Relaxed surfaces of NdCaNiTaO6 (P-1)

Miller indices refer to the conventional cell with roughly a = 5.5 Å, b = 5.6 Å, c = 7.8 Å, alpha = 90.0°, beta = 90.4°, gamma = 90.0°. A slab's termination, or an adsorbate's site, needn't be the most stable one. Unless it was free, the lattice is the bulk crystal's, which may come from another functional.

A (112) slab (16 Ca, 16 Nd, 16 Ni, 96 O and 16 Ta atoms), relaxed in r2SCAN+U:
160
Lattice="11.1424 0 0 0.3063 15.6967 0 0 0 26.9159" pbc="T T F"
O 2.795 2.536 7.81
O 2.948 10.384 7.81
O 5.508 1.921 8.271
O 10.923 2.488 8.33
O 3.446 6.038 8.345
O 5.662 9.769 8.271
O 11.076 10.336 8.33
O 3.599 13.886 8.345
Ca 3.909 0.265 8.856
Ca 4.063 8.114 8.856
O 1.334 0.317 9.015
Nd 4.141 4.065 8.993
O 1.487 8.165 9.015
Nd 4.295 11.913 8.993
Ta 1.528 2.249 9.103
Ta 1.681 10.097 9.103
O 7.589 0.293 9.347
O 6.631 4.184 9.325
O 7.742 8.141 9.347
O 6.784 12.033 9.325
Ta 6.9 2.176 9.449
Ni 1.759 6.224 9.355
Ta 7.053 10.024 9.449
Ni 1.912 14.072 9.354
Nd 10.012 0.678 9.536
Ni 7.081 6.125 9.546
Nd 10.165 8.526 9.536
Ni 7.234 13.973 9.546
Ca 10.263 4.133 9.713
O 1.569 4.208 9.744
Ca 10.416 11.982 9.713
O 1.722 12.056 9.744
O 8.709 2.604 10.204
O 10.847 6.34 10.234
O 8.862 10.452 10.204
O 11 14.189 10.234
O 3.067 1.95 10.44
O 3.22 9.798 10.44
O 5.514 6.765 10.501
O 5.667 14.613 10.501
O 0.279 2.021 10.94
O 0.432 9.869 10.94
O 6.07 2.004 11.096
O 8.263 5.85 11.062
O 2.671 6.485 11.105
O 6.223 9.853 11.096
O 8.416 13.699 11.062
O 2.824 14.333 11.105
O 4.337 4.321 11.464
O 4.49 12.169 11.464
O 9.362 0.336 11.929
O 9.516 8.184 11.929
Ca 1.704 0.602 12.013
Ni 4.265 2.312 12.045
Ca 6.899 4.13 11.951
Ta 4.345 6.23 12.041
Ta 10.034 6.27 12.043
Nd 7.134 7.833 12.047
Ca 1.857 8.451 12.013
Ni 4.419 10.161 12.045
Ca 7.052 11.978 11.951
Ta 4.498 14.078 12.041
Ta 10.187 14.118 12.043
Nd 7.287 15.681 12.047
Nd 1.708 4.39 12.124
Nd 1.862 12.238 12.124
Ni 9.856 2.335 12.171
O 10.43 4.331 12.162
Ni 10.009 10.183 12.171
O 10.583 12.18 12.162
O 4.278 0.293 12.589
O 4.431 8.141 12.589
O 0.523 6.608 12.993
O 0.676 14.456 12.993
O 6.012 5.917 13.129
O 6.165 13.765 13.129
O 2.557 2.48 13.227
O 2.71 10.328 13.227
O 8.24 2.881 13.306
O 8.393 10.73 13.306
O 3.236 5.729 13.61
O 3.389 13.577 13.61
O 8.919 6.131 13.688
O 9.072 13.979 13.689
O 5.464 2.693 13.787
O 5.617 10.542 13.787
O 10.953 2.002 13.923
O 11.106 9.851 13.923
O 7.044 0.469 14.327
O 7.198 8.317 14.327
Ni 1.62 6.276 14.745
Ni 1.773 14.124 14.745
Nd 9.767 4.22 14.792
O 1.046 4.279 14.754
O 1.199 12.127 14.754
Nd 9.921 12.068 14.792
Ca 9.619 0.16 14.903
Nd 4.342 0.777 14.869
Ta 1.442 2.341 14.873
Ta 7.131 2.38 14.875
Ni 7.21 6.298 14.871
Ca 9.772 8.008 14.903
Nd 4.495 8.626 14.869
Ta 1.595 10.189 14.873
Ta 7.284 10.229 14.875
Ni 7.364 14.146 14.871
O 1.96 0.426 14.986
Ca 4.577 4.48 14.965
O 2.113 8.274 14.986
Ca 4.73 12.329 14.965
O 7.139 4.289 15.452
O 7.292 12.138 15.452
O 8.805 2.125 15.811
O 5.406 6.606 15.82
O 8.958 9.974 15.811
O 5.559 14.454 15.82
O 3.213 2.76 15.854
O 3.366 10.608 15.854
O 11.197 6.59 15.975
O 11.35 14.438 15.975
O 5.962 1.845 16.415
O 6.115 9.693 16.415
O 8.409 6.661 16.476
O 8.562 14.509 16.476
O 0.629 2.27 16.682
O 2.767 6.007 16.712
O 0.782 10.118 16.682
O 2.92 13.855 16.712
O 9.907 4.402 17.172
Ca 1.213 4.477 17.202
Ca 1.366 12.325 17.202
O 10.06 12.251 17.172
Nd 1.31 0.084 17.379
Ni 4.394 2.485 17.37
Nd 1.464 7.933 17.379
Ni 4.548 10.334 17.37
Ta 4.576 6.434 17.467
Ta 4.729 14.283 17.467
O 3.734 0.469 17.569
Ni 9.717 2.387 17.561
O 4.845 4.426 17.591
O 3.887 8.317 17.569
Ni 9.87 10.235 17.561
O 4.998 12.274 17.591
Ta 9.948 6.362 17.813
Ta 10.101 14.21 17.813
O 9.988 0.445 17.9
Nd 7.334 4.545 17.923
O 10.142 8.293 17.9
Nd 7.488 12.394 17.923
Ca 7.413 0.497 18.06
Ca 7.566 8.345 18.06
O 8.029 2.572 18.571
O 0.553 6.122 18.586
O 5.967 6.69 18.645
O 8.183 10.421 18.571
O 0.706 13.971 18.586
O 6.12 14.538 18.645
O 8.681 6.074 19.106
O 8.834 13.923 19.106

A (112) slab (16 Ca, 16 Nd, 16 Ni, 96 O and 16 Ta atoms), relaxed in r2SCAN+U:
160
Lattice="11.1424 0 0 0.3063 15.6967 0 0 0 27.2219" pbc="T T F"
O 2.735 1.812 7.99
O 2.889 9.66 7.99
O 8.3 2.753 8.051
O 8.453 10.602 8.051
O 5.355 2.493 8.497
O 5.508 10.342 8.497
O 10.897 1.763 8.576
O 11.05 9.611 8.576
O 7.045 0.248 9.076
O 7.198 8.097 9.076
Ta 1.494 2.064 9.275
Ta 7.03 2.225 9.276
Ta 1.647 9.912 9.275
Ta 7.183 10.073 9.276
O 1.109 4.06 9.365
O 1.262 11.908 9.365
Ca 9.502 0.254 9.49
Nd 4.262 0.675 9.537
Nd 9.867 3.67 9.452
Ca 9.655 8.102 9.491
Nd 4.415 8.523 9.537
Nd 10.02 11.518 9.452
Ni 1.507 5.991 9.701
Ni 6.969 6.233 9.726
Ni 1.66 13.84 9.702
Ni 7.122 14.081 9.726
O 1.893 0.066 9.751
O 2.046 7.914 9.751
Ca 4.475 4.053 9.854
Ca 4.628 11.901 9.854
O 7.023 4.232 9.96
O 7.176 12.081 9.96
O 5.112 6.308 10.277
O 5.265 14.156 10.277
O 10.923 6.435 10.475
O 11.076 14.283 10.475
O 8.621 1.975 10.638
O 3.043 2.452 10.628
O 8.774 9.824 10.638
O 3.196 10.3 10.628
O 5.849 1.857 11.055
O 8.302 6.465 11.097
O 6.002 9.705 11.055
O 8.455 14.313 11.097
O 0.394 1.974 11.191
O 2.691 5.653 11.197
O 0.547 9.823 11.192
O 2.844 13.502 11.197
O 9.817 4.173 11.758
O 9.97 12.021 11.758
Ca 1.4 3.89 12.006
Ca 1.553 11.739 12.006
Nd 1.328 0.068 12.084
Nd 1.481 7.917 12.084
O 3.744 0.209 12.166
Ta 9.928 6.09 12.212
Ta 4.36 6.161 12.179
O 3.897 8.057 12.166
Ta 10.082 13.938 12.212
Ta 4.513 14.009 12.179
Ca 7.215 0.464 12.259
Ni 4.268 2.191 12.31
Ni 9.841 2.19 12.307
O 4.828 4.213 12.288
Nd 7.225 4.28 12.307
Ca 7.368 8.313 12.259
Ni 4.422 10.04 12.31
Ni 9.994 10.038 12.307
O 4.981 12.061 12.288
Nd 7.378 12.129 12.307
O 9.854 0.161 12.699
O 10.007 8.01 12.699
O 6.073 6.466 13.064
O 6.226 14.314 13.064
O 0.459 5.828 13.159
O 0.612 13.677 13.159
O 8.061 2.368 13.375
O 8.214 10.217 13.375
O 2.669 2.672 13.515
O 2.823 10.521 13.515
O 8.746 5.684 13.707
O 8.899 13.532 13.707
O 3.355 5.988 13.847
O 3.508 13.836 13.847
O 10.957 2.528 14.063
O 11.11 10.376 14.063
O 5.343 1.891 14.157
O 5.496 9.739 14.158
O 1.408 0.347 14.523
O 1.561 8.195 14.523
Nd 4.191 4.076 14.915
O 6.587 4.143 14.934
Ni 1.575 6.166 14.915
Ni 7.147 6.165 14.912
Nd 4.344 11.924 14.915
O 6.741 11.992 14.933
Ni 1.728 14.015 14.915
Ni 7.301 14.013 14.912
Ca 4.048 0.044 14.963
Ta 7.056 2.195 15.043
Ta 1.487 2.267 15.01
Ca 4.201 7.892 14.963
Ta 7.209 10.044 15.043
Ta 1.64 10.115 15.01
O 7.518 0.299 15.056
Nd 9.935 0.44 15.137
O 7.671 8.147 15.056
Nd 10.088 8.288 15.137
Ca 10.016 4.466 15.216
Ca 10.169 12.314 15.216
O 1.599 4.184 15.464
O 1.752 12.032 15.464
O 8.725 2.703 16.025
O 11.022 6.382 16.03
O 8.878 10.551 16.025
O 11.175 14.23 16.03
O 3.114 1.891 16.125
O 3.267 9.74 16.125
O 5.567 6.5 16.166
O 5.72 14.348 16.167
O 8.373 5.905 16.594
O 2.795 6.381 16.583
O 8.526 13.753 16.594
O 2.948 14.229 16.584
O 0.492 1.921 16.747
O 0.646 9.77 16.747
O 6.304 2.048 16.945
O 6.457 9.897 16.945
O 4.393 4.124 17.262
O 4.546 11.972 17.262
Ca 6.941 4.304 17.368
Ca 7.094 12.152 17.368
O 9.37 0.442 17.471
Ni 4.447 2.123 17.496
Ni 9.909 2.365 17.521
O 9.523 8.291 17.47
Ni 4.6 9.972 17.496
Ni 10.062 10.213 17.52
Ca 1.761 0.254 17.731
Nd 7.154 7.682 17.685
Ca 1.914 8.102 17.731
Nd 7.307 15.53 17.685
Nd 1.549 4.687 17.77
Nd 1.702 12.535 17.77
O 10.307 4.296 17.856
Ta 4.386 6.131 17.946
Ta 9.921 6.292 17.947
O 10.46 12.145 17.856
Ta 4.539 13.98 17.946
Ta 10.075 14.14 17.947
O 4.217 0.26 18.146
O 4.371 8.108 18.146
O 0.518 6.593 18.646
O 0.672 14.442 18.646
O 6.061 5.863 18.725
O 6.214 13.711 18.725
O 3.116 5.603 19.171
O 8.68 6.545 19.232
O 3.269 13.451 19.171
O 8.833 14.393 19.232

A (011) slab (12 Ca, 12 Nd, 12 Ni, 72 O and 12 Ta atoms), relaxed in r2SCAN+U:
120
Lattice="10.9502 0 0 -5.4066 9.6654 0 0 0 29.2333" pbc="T T F"
Ni -0.047 8.207 8.2
Ni 2.45 3.272 8.336
O 1.207 4.648 8.469
O 1.922 1.532 8.587
O 6.506 4.226 8.601
O 4.379 0.011 8.723
O 7.821 1.463 8.747
Ca -2.854 6.038 8.765
Ca 2.762 6.367 9.033
O 1.65 8.365 8.99
O 4.943 6.541 9.115
O -0.649 6.681 9.08
O -3.522 8.291 9.057
O 4.493 9.387 9.117
Nd -0.361 1.898 9.22
Nd 5.648 1.973 9.242
O 3.87 3.915 9.353
O -1.509 4.041 9.373
Ta 2.673 0.129 9.841
Ta 8.218 0.044 9.942
Ta 5.504 4.963 10.011
Ta 0.024 4.998 10.052
O 7.053 5.904 10.77
O 1.508 6.036 10.844
Nd 5.626 8.037 10.808
O 0.578 3.336 10.939
O 1.087 0.544 10.98
O 3.814 1.413 10.958
O 6.564 0.508 11.061
O 9.232 1.423 11.121
O 5.972 3.304 11.122
Nd 0.06 8.079 11.156
O 3.264 8.296 11.299
O -2.193 8.45 11.307
Ca 8.262 3.566 11.421
Ca 2.887 3.488 11.499
O -1.04 5.644 11.612
O 4.365 5.552 11.616
Ni -0.007 1.774 12.311
Ni 5.454 1.757 12.307
Ni -2.721 6.638 12.328
Ni 2.789 6.609 12.378
O 6.544 7.587 13.046
O 1.136 7.564 13.134
Ca 2.623 0.034 13.17
Ca 8.162 0.033 13.203
O 7.731 4.875 13.349
O 2.255 4.872 13.367
O 4.949 0.187 13.533
O 1.653 2.161 13.536
O 4.363 3.036 13.536
O -1.108 3.064 13.517
O 10.416 0.247 13.613
O 7.124 2.137 13.582
Nd 5.421 5.207 13.699
Nd -0.054 5.194 13.759
O -1.504 7.251 13.915
O 3.94 7.268 13.975
Ta 2.746 3.435 14.615
Ta 8.222 3.435 14.616
Ta 0.043 8.268 14.615
Ta 5.518 8.268 14.615
O -3.854 9.267 15.256
O 1.59 9.283 15.316
Nd 0.073 1.663 15.531
Nd 5.546 1.675 15.471
O -1.632 4.733 15.649
O 6.027 6.623 15.618
O 1.13 3.834 15.695
O 6.601 3.805 15.715
O 3.839 4.708 15.695
O 0.543 6.683 15.698
O 3.237 1.998 15.864
O 8.713 1.995 15.883
Ca -2.67 6.837 16.026
Ca 2.869 6.836 16.06
O -1.05 8.971 16.096
O 4.492 8.948 16.185
Ni 8.214 0.232 16.902
Ni 2.704 0.261 16.852
Ni 0.038 5.113 16.923
Ni 5.5 5.096 16.919
O 6.533 1.226 17.619
O 1.127 1.317 17.616
Ca 2.605 3.383 17.731
Ca 8.179 3.302 17.809
O 2.281 8.084 17.925
O -3.177 8.24 17.933
O -0.48 3.566 18.109
O 7.211 5.446 18.109
Nd 0.027 8.455 18.073
O -1.071 6.362 18.17
O 4.913 3.533 18.293
O 1.679 5.457 18.273
O 4.406 6.325 18.252
O 3.985 0.833 18.385
Nd 5.411 8.498 18.422
O 9.389 0.966 18.46
Ta -0.012 1.907 19.22
Ta 5.468 1.871 19.18
Ta -2.724 6.825 19.288
Ta 2.82 6.74 19.391
O 7 2.829 19.859
O 1.622 2.956 19.878
Nd -0.154 4.897 19.988
Nd 5.853 4.972 20.009
O 6.143 0.187 20.149
O 0.547 0.329 20.117
O 6.545 7.148 20.114
Ca 2.727 0.497 20.191
O -1.563 8.169 20.24
O 3.61 8.243 20.175
Ca 8.347 0.83 20.465
O -2.328 5.406 20.484
O 1.114 6.858 20.509
O -1.015 2.644 20.63
O 3.571 5.335 20.644
O 4.282 2.215 20.762
Ni 3.044 3.595 20.894
Ni 0.133 8.328 21.031

A (1-12) slab (16 Ca, 16 Nd, 16 Ni, 96 O and 16 Ta atoms), relaxed in r2SCAN+U:
160
Lattice="11.1015 0 0 0.2595 15.7454 0 0 0 26.826" pbc="T T F"
O 0.131 1.981 7.844
O 0.261 9.854 7.844
O 8.532 2.536 8.191
O 8.661 10.408 8.191
O 3.221 1.918 8.269
O 10.787 6.229 8.31
O 3.351 9.791 8.269
O 10.917 14.102 8.31
Nd 10.199 4.158 8.839
Nd 10.329 12.031 8.839
Ca 9.899 0.346 8.901
Ca 10.029 8.219 8.902
O 1.562 4.093 8.996
O 1.692 11.965 8.996
Ta 1.485 2.141 9.067
Ta 1.615 10.014 9.067
O 6.431 4.104 9.235
O 6.56 11.977 9.235
O 7.327 0.239 9.279
Ni 1.382 6.076 9.322
O 7.456 8.112 9.279
Ni 1.511 13.948 9.321
Ta 7.156 2.288 9.38
Ta 7.286 10.161 9.38
Ni 7.116 6.055 9.479
Ni 7.246 13.927 9.479
Nd 3.919 0.222 9.642
Ca 4.102 3.745 9.568
Nd 4.048 8.095 9.642
Ca 4.232 11.618 9.568
O 1.512 0.207 9.689
O 1.642 8.08 9.689
O 3.369 5.854 10.217
O 3.499 13.727 10.217
O 5.415 1.8 10.353
O 8.677 5.422 10.445
O 5.545 9.673 10.353
O 8.807 13.294 10.445
O 11.036 2.546 10.463
O 11.166 10.419 10.463
O 2.697 2.387 10.873
O 5.907 6.456 10.931
O 2.827 10.26 10.873
O 6.037 14.329 10.931
O 8.035 2.434 11.004
O 0.411 5.709 11.017
O 8.165 10.307 11.004
O 0.541 13.582 11.017
O 9.601 0.031 11.403
O 9.731 7.904 11.403
Nd 7.149 0.274 11.884
Nd 7.279 8.146 11.884
O 3.65 0.049 12.014
Ni 9.802 2.063 12.01
Ca 7.105 4.357 12.026
Ta 4.229 5.984 12.018
Ta 9.849 5.991 11.968
O 3.78 7.922 12.014
Ni 9.932 9.936 12.01
Ca 7.234 12.23 12.026
Ta 4.359 13.857 12.018
Ta 9.979 13.864 11.968
Ni 4.243 2.072 12.129
Nd 1.288 3.763 12.078
O 4.746 4.094 12.054
Ca 1.392 7.802 12.07
Ni 4.373 9.945 12.129
Nd 1.418 11.636 12.078
O 4.876 11.967 12.054
Ca 1.522 15.674 12.07
O 9.874 4.103 12.564
O 10.004 11.976 12.564
O 2.638 5.579 13.037
O 2.767 13.452 13.037
O 8.223 6.358 13.124
O 8.353 14.23 13.124
O 0.374 1.759 13.18
O 0.503 9.632 13.18
O 5.811 1.503 13.309
O 5.941 9.375 13.309
O 10.984 6.514 13.517
O 11.114 14.387 13.517
O 5.32 6.258 13.646
O 5.45 14.131 13.646
O 8.572 1.659 13.702
O 8.702 9.532 13.702
O 3.056 2.437 13.789
O 3.186 10.31 13.789
O 6.921 3.914 14.262
O 7.051 11.786 14.262
Nd 4.406 4.254 14.748
Ni 1.451 5.945 14.697
Nd 4.536 12.127 14.748
Ni 1.58 13.817 14.697
O 1.914 0.095 14.812
Ca 4.301 0.215 14.756
Ta 1.465 2.033 14.808
Ca 9.69 3.659 14.8
O 0.947 3.922 14.772
Ni 6.993 5.954 14.816
O 2.044 7.967 14.812
Ca 4.431 8.088 14.756
Ta 1.595 9.905 14.808
Ca 9.82 11.532 14.8
O 1.077 11.795 14.772
Ni 7.123 13.826 14.816
Ta 6.946 2.025 14.858
Nd 9.646 7.743 14.942
Ta 7.076 9.898 14.858
Nd 9.776 15.616 14.941
O 7.065 0.113 15.423
O 7.194 7.986 15.423
O 5.282 2.307 15.809
O 8.76 5.582 15.822
O 5.412 10.18 15.809
O 8.89 13.455 15.822
O 10.888 1.56 15.895
O 11.018 9.433 15.895
O 2.996 5.63 15.953
O 3.126 13.502 15.953
O 8.118 2.595 16.381
O 5.759 5.471 16.363
O 8.248 10.468 16.381
O 5.889 13.343 16.363
O 0.279 6.217 16.473
O 0.408 14.089 16.473
O 2.325 2.162 16.609
O 2.454 10.035 16.609
O 4.181 7.809 17.137
O 4.311 15.682 17.137
Nd 1.775 7.795 17.184
Nd 1.905 15.667 17.184
Ni 9.679 1.962 17.347
Ca 1.591 4.271 17.258
Ni 9.808 9.835 17.347
Ca 1.721 12.144 17.258
Ta 9.639 5.729 17.446
Ta 9.769 13.601 17.446
Ni 4.312 1.941 17.505
O 9.469 7.777 17.547
Ni 4.442 9.814 17.504
O 9.598 15.65 17.547
O 10.365 3.912 17.591
O 10.494 11.785 17.591
O 4.132 3.924 17.83
Ta 4.209 5.875 17.759
O 4.262 11.797 17.83
Ta 4.339 13.748 17.759
Ca 6.896 7.67 17.924
Ca 7.026 15.543 17.924
Nd 6.596 3.859 17.987
Nd 6.726 11.731 17.987
O 6.008 1.787 18.516
O 6.138 9.66 18.516
O 8.264 5.481 18.635
O 2.473 6.099 18.557
O 8.393 13.354 18.635
O 2.602 13.972 18.557
O 5.563 6.035 18.982
O 5.693 13.908 18.982

A (11-2) slab (16 Ca, 16 Nd, 16 Ni, 96 O and 16 Ta atoms), relaxed in r2SCAN+U:
160
Lattice="11.0677 0 0 -0.3618 15.6955 0 0 0 26.1921" pbc="T T F"
O 5.903 2.112 7.939
O 2.213 5.932 7.925
O 5.722 9.96 7.939
O 2.032 13.78 7.925
O 0.412 2.06 8.009
O 7.792 5.678 7.997
O 0.231 9.908 8.009
O 7.611 13.526 7.997
O 9.556 7.803 8.464
O 9.375 15.65 8.464
Ca 1.197 7.711 8.703
Ca 1.016 15.558 8.703
Nd 1.283 4.115 8.812
Nd 1.102 11.963 8.812
O 3.615 3.67 8.947
Nd 6.911 7.493 8.886
O 3.434 11.518 8.947
Nd 6.73 15.341 8.886
Ta 4.425 1.911 9.02
Ca 7.164 3.802 8.98
Ni 3.873 5.799 8.965
Ni 9.444 5.84 9.024
O 4.473 7.767 8.983
Ta 4.244 9.759 9.02
Ca 6.983 11.65 8.98
Ni 3.692 13.647 8.965
Ni 9.263 13.688 9.024
O 4.292 15.615 8.983
Ta 9.933 1.73 9.066
Ta 9.752 9.577 9.066
O 9.72 3.754 9.305
O 9.539 11.602 9.305
O 8.066 1.685 9.793
O 7.885 9.533 9.793
O 2.664 1.308 10.007
O 5.722 5.453 10.044
O 2.483 9.156 10.007
O 5.541 13.301 10.044
O 0.206 6.057 10.06
O 0.026 13.905 10.06
O 8.34 6.303 10.627
O 8.159 14.151 10.627
O 10.752 1.457 10.706
O 5.244 2.172 10.664
O 2.95 5.928 10.745
O 10.571 9.304 10.706
O 5.064 10.02 10.664
O 2.769 13.776 10.745
O 1.277 3.807 11.199
O 1.096 11.655 11.199
Ca 3.916 3.939 11.537
Ca 3.735 11.787 11.537
Nd 4.032 0.076 11.571
Nd 3.851 7.923 11.571
Ni 1.45 1.813 11.694
Ni 6.996 1.828 11.662
O 7.406 3.857 11.715
Ta 1.24 5.727 11.729
Ta 6.773 5.753 11.668
O 6.245 7.675 11.69
Ni 1.269 9.661 11.694
Ni 6.815 9.676 11.662
O 7.225 11.705 11.715
Ta 1.059 13.575 11.729
Ta 6.592 13.601 11.668
O 6.064 15.522 11.69
Nd 9.746 3.52 11.809
Nd 9.565 11.367 11.809
Ca 9.678 7.523 12.012
Ca 9.497 15.37 12.012
O 1.304 7.647 12.208
O 1.123 15.495 12.209
O 10.633 5.481 12.738
O 10.452 13.329 12.738
O 8.67 1.49 12.82
O 3.154 2.14 12.81
O 8.49 9.338 12.82
O 2.973 9.987 12.81
O 5.264 5.259 12.861
O 5.083 13.107 12.861
O 0.18 2.265 13.331
O -0.001 10.113 13.331
O 2.29 5.384 13.382
O 7.841 6.033 13.372
O 2.109 13.232 13.382
O 7.66 13.881 13.372
O 5.879 2.042 13.454
O 5.698 9.89 13.454
O 3.959 7.724 13.984
O 3.778 15.572 13.984
Ca 6.833 0.001 14.18
Ca 6.653 7.849 14.181
Nd 6.765 4.004 14.383
Nd 6.584 11.852 14.383
Ta 4.204 1.796 14.463
Ta 9.739 1.77 14.524
O 9.105 3.666 14.478
Ni 3.994 5.711 14.498
Ni 9.516 5.695 14.53
O 10.086 7.697 14.502
Ta 4.023 9.644 14.463
Ta 9.558 9.618 14.525
O 8.924 11.514 14.478
Ni 9.335 13.543 14.531
Ni 3.813 13.558 14.498
O 9.905 15.545 14.502
Nd 1.412 7.448 14.621
Nd 1.231 15.296 14.621
Ca 1.528 3.585 14.655
Ca 1.347 11.432 14.655
O 4.167 3.716 14.993
O 3.986 11.564 14.993
O 2.494 1.596 15.447
O 2.313 9.444 15.447
O 0.199 5.352 15.528
O 5.759 6.067 15.486
O 0.018 13.2 15.528
O 5.578 13.915 15.486
O 8.171 1.221 15.565
O 7.99 9.069 15.565
O 5.237 1.466 16.132
O 10.79 2.07 16.148
O 5.056 9.314 16.132
O 10.609 9.918 16.148
O 2.78 6.216 16.185
O 2.599 14.064 16.185
O 8.445 5.839 16.399
O 8.264 13.686 16.399
O 6.791 3.769 16.887
O 6.61 11.617 16.887
Ta 6.579 5.794 17.126
Ta 6.398 13.642 17.126
Ni 1.57 1.724 17.227
Ni 7.068 1.683 17.168
Ca 9.347 3.722 17.212
O 1.829 3.854 17.245
Ta 1.018 5.612 17.172
O 0.79 7.604 17.209
Ni 6.887 9.531 17.168
Ni 1.389 9.572 17.227
Ca 9.166 11.569 17.212
O 1.648 11.701 17.245
Ta 0.837 13.46 17.172
O 0.609 15.452 17.209
Nd 9.6 0.03 17.306
Nd 9.419 7.878 17.306
Nd 4.161 3.408 17.38
Nd 3.98 11.256 17.38
Ca 4.066 7.661 17.489
Ca 3.885 15.508 17.489
O 6.774 7.569 17.728
O 6.593 15.416 17.729
O 8.72 1.846 18.195
O 5.032 5.464 18.183
O 8.539 9.694 18.195
O 4.851 13.312 18.183
O 3.23 1.592 18.267
O 10.608 5.411 18.253
O 3.049 9.439 18.267
O 10.427 13.259 18.253

A (01-1) slab (12 Ca, 12 Nd, 12 Ni, 72 O and 12 Ta atoms), relaxed in r2SCAN+U:
120
Lattice="10.9502 0 0 -5.441 9.638 0 0 0 29.2723" pbc="T T F"
Ni 0.402 4.785 8.314
Ni -2.546 9.47 8.283
O 1.485 3.288 8.48
O 7.22 3.826 8.572
Nd 5.744 2.021 8.665
O 0.805 6.515 8.719
O -1.565 8.004 8.738
O -4.315 9.283 8.819
O 6.001 6.422 8.994
O 0.882 9.453 8.983
O 3.461 1.428 9.069
O 8.601 1.578 9.12
O 3.916 8.383 9.101
Nd -0.106 1.543 9.204
O 4.329 4.014 9.307
O -1.075 4.167 9.334
Ca -2.767 6.179 9.313
Ca 3.009 6.37 9.333
Ta 0.081 8.003 9.863
Ta 5.558 7.951 9.904
Ta 2.804 3.116 10.038
Ta 8.225 3.23 10.052
Ca 8.167 0.007 10.79
O 6.577 2.338 10.755
O 1.262 2.186 10.903
O 2.277 4.798 10.901
O 7.772 4.833 11.141
O -0.989 6.715 11.117
O 1.626 7.612 11.089
Ca 2.737 0.113 11.221
O -3.826 7.722 11.216
O 5.089 9.608 11.177
O 4.498 6.804 11.272
O -0.485 9.366 11.266
Nd 5.439 4.63 11.409
O 9.462 2.622 11.543
Nd -0.028 4.618 11.513
O 3.856 2.567 11.599
Ni 5.524 1.522 12.336
Ni 0.057 1.541 12.421
Ni -2.675 6.385 12.355
Ni 2.799 6.352 12.36
O 7.2 0.46 13.035
O 1.655 0.483 13.147
Nd 0.157 8.126 13.154
Nd 5.594 8.16 13.162
O 0.584 3.232 13.45
O 6.064 3.274 13.364
O 1.092 5.934 13.438
O -1.522 5.016 13.492
O 3.964 5.025 13.46
O 6.58 6.002 13.544
O -2.16 7.89 13.635
Ca 8.321 2.935 13.654
O 3.286 7.837 13.706
Ca 2.885 2.958 13.775
O 4.384 0.821 13.916
O 9.892 0.766 13.958
Ta 0.06 4.705 14.638
Ta 5.535 4.705 14.638
Ta -2.661 9.523 14.638
Ta 2.815 9.524 14.638
O 1.178 8.643 15.316
O -4.264 8.588 15.358
Ca -2.765 6.451 15.503
O 2.279 1.519 15.64
O 7.783 1.572 15.568
Ca 2.749 6.474 15.622
O 4.489 3.406 15.731
O -0.973 3.476 15.837
O 1.641 4.392 15.783
O 7.105 4.385 15.817
O -0.464 6.178 15.825
O 5.005 6.135 15.914
Nd 5.476 1.249 16.114
Nd -0.038 1.284 16.121
O -1.535 8.926 16.129
O 3.87 8.95 16.24
Ni 2.795 3.024 16.92
Ni 8.271 3.057 16.914
Ni 0.064 7.868 16.855
Ni 5.545 7.888 16.939
O -3.736 6.844 17.677
O 1.609 6.787 17.73
Nd 0.146 4.791 17.764
Nd 5.632 4.78 17.869
O 0.606 0.045 18.007
O 6.573 2.604 18.002
O 3.946 1.686 18.058
O 3.299 4.577 18.134
Ca -2.617 9.295 18.055
O 0.542 9.439 18.099
O 9.445 1.797 18.186
O 1.109 2.695 18.158
O -2.159 4.611 18.373
O -1.141 7.223 18.373
O 4.494 7.073 18.522
Ca 2.906 9.403 18.489
Ta 2.845 6.181 19.221
Ta -2.684 6.294 19.238
Ta 0.04 1.406 19.411
Ta 5.513 1.459 19.37
Ca 8.062 3.04 19.944
O 1.195 5.243 19.94
Ca 2.888 3.232 19.963
O 6.741 5.398 19.969
Nd 0.224 7.867 20.074
O 7.155 1.028 20.175
O 2.467 7.831 20.155
O -3.34 7.982 20.208
O 5.072 2.991 20.276
O 4.749 9.594 20.291
O 4.435 0.128 20.457
O 1.686 1.407 20.537
O -0.684 2.894 20.555
Nd 5.326 7.387 20.613
O 3.85 5.584 20.702
O -1.365 6.12 20.795
Ni -0.28 4.623 20.962
Ni -2.774 9.579 20.991
